Relaxed structures: Pm-3m Sr3BiN(110) on F-43m ZrCoBi(110)

2 cells of Sr3BiN(110) on 3 of ZrCoBi(110), with [1-10] along [1-1-2]; the film is strained by +2.5% and +2.5% in the plane and −1.0% along its normal. The learned potential PET-MAD placed the film on the substrate, for up to three pairs of terminations. DFT then relaxed up to 6 Å on each side of the interface, with the rest of the substrate held and the rest of the film rigid, and the same atoms of each slab alone.

The interface (45 Bi, 33 Co, 12 N, 36 Sr and 33 Zr atoms), relaxed in r2SCAN+rVV10:
159
Lattice="4.361 6.1675 0 -8.7221 6.1675 0 0 0 60.48" pbc="T T F"
Bi -0.003 3.041 7.78
Bi -4.364 9.208 7.78
Bi -0.003 9.208 7.78
Co -2.184 4.608 8.218
Co 2.177 4.608 8.218
Zr -4.364 6.137 8.153
Zr -0.003 6.137 8.153
Co -2.184 10.776 8.218
Zr -4.364 12.304 8.153
Zr -2.181 3.105 10.109
Zr 2.18 3.105 10.109
Zr -2.181 9.273 10.109
Co -0.003 1.503 10.155
Co -4.364 7.671 10.155
Co -0.003 7.671 10.155
Bi -6.544 6.199 10.254
Bi -2.183 6.199 10.254
Bi 2.178 6.199 10.254
Bi -0.001 3.071 12.337
Bi -4.362 9.239 12.337
Bi -0.001 9.239 12.337
Co -2.182 4.622 12.383
Co 2.179 4.622 12.383
Zr -4.361 6.151 12.386
Zr 0 6.151 12.386
Co -2.182 10.79 12.383
Zr -4.361 12.318 12.386
Co 0 1.542 14.531
Zr -2.18 3.084 14.531
Zr 2.181 3.084 14.531
Bi -6.542 6.168 14.531
Bi -2.181 6.168 14.531
Bi 2.18 6.168 14.531
Co -4.361 7.709 14.531
Co 0 7.709 14.531
Zr -2.18 9.251 14.531
Zr 0 0 16.711
Bi -4.361 3.084 16.711
Bi 0 3.084 16.711
Co -6.542 4.626 16.711
Co -2.18 4.626 16.711
Co 2.18 4.626 16.711
Zr -4.361 6.168 16.711
Zr 0 6.168 16.711
Bi -4.361 9.251 16.711
Co 0 1.542 18.892
Zr -2.18 3.084 18.892
Zr 2.181 3.084 18.892
Bi -6.542 6.168 18.892
Bi -2.181 6.168 18.892
Bi 2.18 6.168 18.892
Co -4.361 7.709 18.892
Co 0 7.709 18.892
Zr -2.18 9.251 18.892
Zr 0 0 21.072
Bi -4.361 3.084 21.072
Bi 0 3.084 21.072
Co -6.542 4.626 21.072
Co -2.18 4.626 21.072
Co 2.18 4.626 21.072
Zr -4.361 6.168 21.072
Zr 0 6.168 21.072
Bi -4.361 9.251 21.072
Co 0 1.542 23.253
Zr -2.18 3.084 23.253
Zr 2.181 3.084 23.253
Bi -6.542 6.168 23.253
Bi -2.181 6.168 23.253
Bi 2.18 6.168 23.253
Co -4.361 7.709 23.253
Co 0 7.709 23.253
Zr -2.18 9.251 23.253
Bi -0.01 3.084 25.397
Co -2.188 4.623 25.435
Co 2.181 4.619 25.409
Zr 0.005 6.14 25.445
Bi 0.011 9.223 25.431
Co -2.174 10.775 25.444
Zr -4.35 12.315 25.393
Zr -4.395 6.134 25.454
Bi -4.357 9.219 25.454
Co -0.012 1.579 27.505
Zr -2.17 3.116 27.62
Zr 2.132 3.061 27.587
Bi -2.216 6.168 27.613
Bi 2.283 6.215 27.572
Co -4.394 7.589 27.622
Co 0.014 7.623 27.611
Zr -2.121 9.237 27.622
Bi -6.67 6.169 27.656
Co 2.136 4.534 29.523
Zr 0.046 5.954 29.62
Bi -4.307 9.163 29.745
Co -2.135 10.722 29.713
Bi -0.064 2.874 29.83
Co -2.168 4.637 29.771
Zr -4.479 6.045 29.776
Bi 0.064 9.114 29.873
Zr 4.233 6.003 30.359
Sr -2.044 7.606 31.903
Sr 2.25 3.779 32.056
N 3.884 5.731 32.275
Sr 1.51 8.03 32.755
Sr -2.406 10.873 32.913
Bi -0.657 4.815 33.313
N -0.692 9.043 33.43
Bi -4.918 7.518 33.602
Sr 0.617 1.612 35.025
Sr -3.79 4.588 34.965
Sr 2.781 4.571 35.278
Sr -1.578 7.721 35.275
N 1.608 3.031 36.825
Sr -0.623 4.548 36.931
Bi 1.703 7.615 36.886
Bi -2.798 10.754 36.942
N -2.751 6.049 37.029
Sr -4.914 7.533 36.988
Sr 0.51 1.435 38.767
Sr -3.851 4.519 38.767
Sr 2.691 4.519 38.767
Sr -1.67 7.602 38.767
Bi -0.58 4.519 40.59
N 3.781 6.061 40.59
Bi -4.941 7.602 40.59
Sr 1.601 7.602 40.59
N -0.58 9.144 40.59
Sr -2.76 10.686 40.59
Sr 0.51 1.435 42.413
Sr -3.851 4.519 42.413
Sr 2.691 4.519 42.413
Sr -1.67 7.602 42.413
N 1.601 2.977 44.236
Sr -0.58 4.519 44.236
N -2.761 6.061 44.236
Sr -4.941 7.602 44.236
Bi 1.601 7.602 44.236
Bi -2.76 10.686 44.236
Sr 0.51 1.435 46.059
Sr -3.851 4.519 46.059
Sr 2.691 4.519 46.059
Sr -1.67 7.602 46.059
Bi -0.58 4.519 47.882
N 3.781 6.061 47.882
Bi -4.941 7.602 47.882
Sr 1.601 7.602 47.882
N -0.58 9.144 47.882
Sr -2.76 10.686 47.882
Sr 0.587 1.545 49.51
Sr -3.774 4.629 49.51
Sr 2.793 4.66 49.948
Sr -1.568 7.744 49.948
Bi 1.688 7.728 51.432
Bi -2.673 10.812 51.432
N 1.479 2.812 51.485
Sr -0.48 4.657 51.495
N -2.882 5.895 51.485
Sr -4.841 7.741 51.495
Sr 0.417 1.304 52.917
Sr -3.944 4.388 52.917

The strained slab of Pm-3m Sr3BiN(110) alone (12 Bi, 12 N and 36 Sr atoms), relaxed in r2SCAN+rVV10:
60
Lattice="4.361 6.1675 0 -8.7221 6.1675 0 0 0 34.56" pbc="T T F"
Sr 2.548 4.229 6.784
Sr -1.813 7.313 6.784
N 3.629 5.753 8.223
Sr 1.655 7.593 8.24
N -0.733 8.837 8.224
Sr -2.706 10.68 8.239
Bi -0.495 4.55 8.255
Bi -4.857 7.633 8.255
Sr 0.594 1.466 9.741
Sr -3.766 4.549 9.74
Sr 2.75 4.513 10.196
Sr -1.613 7.599 10.196
N 1.559 2.829 11.797
Sr -0.64 4.347 11.818
N -2.802 5.913 11.797
Sr -5.001 7.428 11.819
Bi 1.609 7.526 11.818
Bi -2.752 10.61 11.819
Sr 0.466 1.283 13.62
Sr -3.895 4.366 13.62
Sr 2.647 4.366 13.62
Sr -1.714 7.45 13.62
Bi -0.624 4.366 15.444
N 3.737 5.908 15.444
Bi -4.985 7.45 15.444
Sr 1.557 7.45 15.444
N -0.624 8.992 15.444
Sr -2.804 10.534 15.444
Sr 0.466 1.283 17.267
Sr -3.895 4.366 17.267
Sr 2.647 4.366 17.267
Sr -1.714 7.45 17.267
N 1.557 2.824 19.09
Sr -0.624 4.366 19.09
N -2.804 5.908 19.09
Sr -4.985 7.45 19.09
Bi 1.557 7.45 19.09
Bi -2.804 10.534 19.09
Sr 0.466 1.283 20.913
Sr -3.895 4.366 20.913
Sr 2.647 4.366 20.913
Sr -1.714 7.45 20.913
Bi -0.624 4.366 22.736
N 3.737 5.908 22.736
Bi -4.985 7.45 22.736
Sr 1.557 7.45 22.736
N -0.624 8.992 22.736
Sr -2.804 10.534 22.736
Sr 0.543 1.393 24.364
Sr -3.818 4.476 24.364
Sr 2.749 4.508 24.801
Sr -1.612 7.592 24.801
N 1.435 2.659 26.339
Sr -0.524 4.504 26.349
N -2.926 5.743 26.339
Sr -4.885 7.588 26.349
Bi 1.645 7.576 26.286
Bi -2.717 10.659 26.286
Sr 0.373 1.152 27.771
Sr -3.988 4.236 27.771
